Relaxed surfaces of SbIn4S8 (F-43m)

Miller indices refer to the conventional cell with roughly a = 10.8 Å. A slab's termination, or an adsorbate's site, needn't be the most stable one. Unless it was free, the lattice is the bulk crystal's, which may come from another functional.

A (100) slab (8 In, 16 S and 2 Sb atoms), relaxed in r2SCAN+rVV10 with the first 12 atoms held:
26
Lattice="7.6184 0 0 0 7.6184 0 0 0 22.6527" pbc="T T F"
In 3.809 2.095 9.845
In 3.809 5.523 9.845
S 1.925 3.809 9.965
S 5.693 3.809 9.965
S 2.069 0 10.096
S 5.55 0 10.096
S 3.809 1.74 12.557
S 3.809 5.878 12.557
S 0 1.884 12.688
S 0 5.735 12.688
In 1.714 0 12.808
In 5.904 0 12.808
S 0 2.068 7.042
S 0 5.551 7.042
S 3.809 2.011 7.237
S 3.809 5.607 7.237
In 1.987 3.809 7.49
In 5.631 3.809 7.49
Sb 0 0 8.539
Sb 3.809 3.809 14.114
In 0 1.822 15.163
In 0 5.797 15.163
S 1.798 0 15.415
S 5.82 0 15.415
S 1.741 3.809 15.611
S 5.877 3.809 15.611

A (210) slab (20 In, 40 S and 5 Sb atoms), relaxed in r2SCAN+rVV10 with the first 27 atoms held:
65
Lattice="10.7741 0 0 -5.387 12.0458 0 0 0 27.9018" pbc="T T F"
Sb 0 2.409 11.542
S 3.924 6.573 11.988
S 6.719 0.622 12.137
In 4.175 0.783 12.084
S 1.463 0.447 12.196
S -1.332 6.632 12.164
In 1.212 6.685 12.325
In 6.599 2.951 13.168
S 4.055 3.005 13.329
S -3.924 9.19 13.297
In -1.212 8.853 13.409
S 1.332 9.015 13.355
S 9.311 3.063 13.504
Sb 5.387 7.227 13.951
S -1.463 11.392 14.397
S 1.332 5.44 14.547
In -1.212 5.601 14.493
S 6.85 5.265 14.605
S 4.055 11.45 14.573
In -4.175 11.504 14.734
In 1.212 7.769 15.577
S 6.85 1.963 15.706
S -1.332 7.823 15.738
In 9.562 1.626 15.818
S 1.332 1.787 15.764
S 3.924 7.882 15.913
Sb 5.387 0 16.36
S 4.263 9.372 7.289
S -1.63 8.655 7.422
In -4.022 9.315 7.914
S 1.113 11.275 8.379
S 8.669 1.805 8.498
In 4.061 11.561 8.648
S -4.115 11.64 8.763
Sb -0.182 9.521 9.124
S 1.321 7.619 9.638
S 4.117 1.863 9.708
In 3.774 8.407 9.689
In 6.647 1.767 9.884
S 6.259 7.878 9.893
S 6.64 4.18 10.894
In -4.424 10.263 10.94
S 1.46 4.301 10.972
S -1.526 10.211 11.032
S 3.823 10.534 10.978
In 4.106 4.015 11.084
In 4.106 10.44 16.818
S 3.823 3.921 16.924
S -1.526 4.244 16.87
S 1.46 10.154 16.93
In 6.35 4.191 16.962
S -4.134 10.274 17.008
In 1.26 0.642 18.017
S 6.259 6.577 18.009
S 9.504 0.547 18.194
In 3.774 6.048 18.213
S 1.321 6.836 18.264
Sb -0.182 4.934 18.778
S 6.659 2.815 19.138
In 4.061 2.894 19.254
S 3.282 0.604 19.403
S 1.113 3.18 19.523
In 6.752 5.14 19.988
S -1.63 5.8 20.48
S 4.263 5.083 20.613

A (311) slab (16 In, 32 S and 4 Sb atoms), relaxed in r2SCAN+rVV10 with the first 20 atoms held:
52
Lattice="7.6184 0 0 -3.8092 12.6337 0 0 0 27.9779" pbc="T T F"
In 2.095 3.962 11.388
In 5.523 3.962 11.388
S 0 5.644 11.903
S 3.809 5.717 12.082
S -1.74 12.01 12.183
S 1.74 12.01 12.183
In 3.809 1.378 12.849
S 1.925 2.878 13.689
S 5.693 2.878 13.689
S 3.809 9.201 13.724
S 0 9.386 13.667
Sb 0 6.891 14.108
In 3.809 4.479 14.311
In -2.095 10.853 14.636
In 2.095 10.853 14.636
S 0 12.535 15.151
S 3.809 12.609 15.331
S 2.069 6.267 15.431
S 5.55 6.267 15.431
In 3.809 8.27 16.098
S 3.809 8.471 7.191
S 0 8.097 7.267
Sb 3.809 5.851 7.714
In -1.822 9.581 8.344
In 1.822 9.581 8.344
S 0 11.335 8.762
S 3.809 11.524 8.858
S 1.829 5.145 8.961
S 5.789 5.145 8.961
In 0 7.001 9.577
S 0 2.342 10.376
S 3.809 2.291 10.491
S -1.857 8.531 10.591
S 1.857 8.531 10.591
Sb 0 0.039 10.921
In 0 10.169 11.075
S 3.809 3.39 16.995
S 0 3.689 16.965
S -1.959 9.801 16.987
S 1.959 9.801 16.987
Sb 3.809 0.977 17.459
In 3.809 11.479 17.536
In 1.857 5.178 17.92
In 5.761 5.178 17.92
S 3.809 6.706 18.313
S 1.693 0.428 18.829
S 5.926 0.428 18.829
S 0 6.9 18.827
In 0 2.351 19.055
S 1.884 3.813 20.256
S 5.734 3.813 20.256
In 0 5.276 20.599

A (111) slab (8 In, 16 S and 2 Sb atoms), relaxed in r2SCAN+rVV10 with the first 9 atoms held:
26
Lattice="7.6184 0 0 -3.8092 6.5977 0 0 0 26.8223" pbc="T T F"
In 0 4.398 11.576
Sb 0 0 12.587
S 3.809 2.199 13.39
S 0 2.389 13.432
S -1.74 5.403 13.432
S 1.74 5.403 13.432
In 3.809 0.22 14.998
In 2.095 3.189 14.998
In 5.523 3.189 14.998
S 1.165 0.673 7.226
S 1.036 4.997 7.202
In 0.734 2.735 8.5
In -1.074 5.865 8.5
In 2.179 5.657 9.31
S -1.465 3.553 9.528
S 0.363 0.21 10.2
S 4.041 0.159 10.435
S 2.158 3.42 10.435
S 0.048 4.426 16.137
S 1.757 1.014 16.294
S 5.593 1.172 16.53
S 3.811 4.258 16.53
In 3.438 1.985 17.887
Sb 0.069 4.438 18.733
S 4.096 0.091 19.503
S 2.127 3.502 19.503
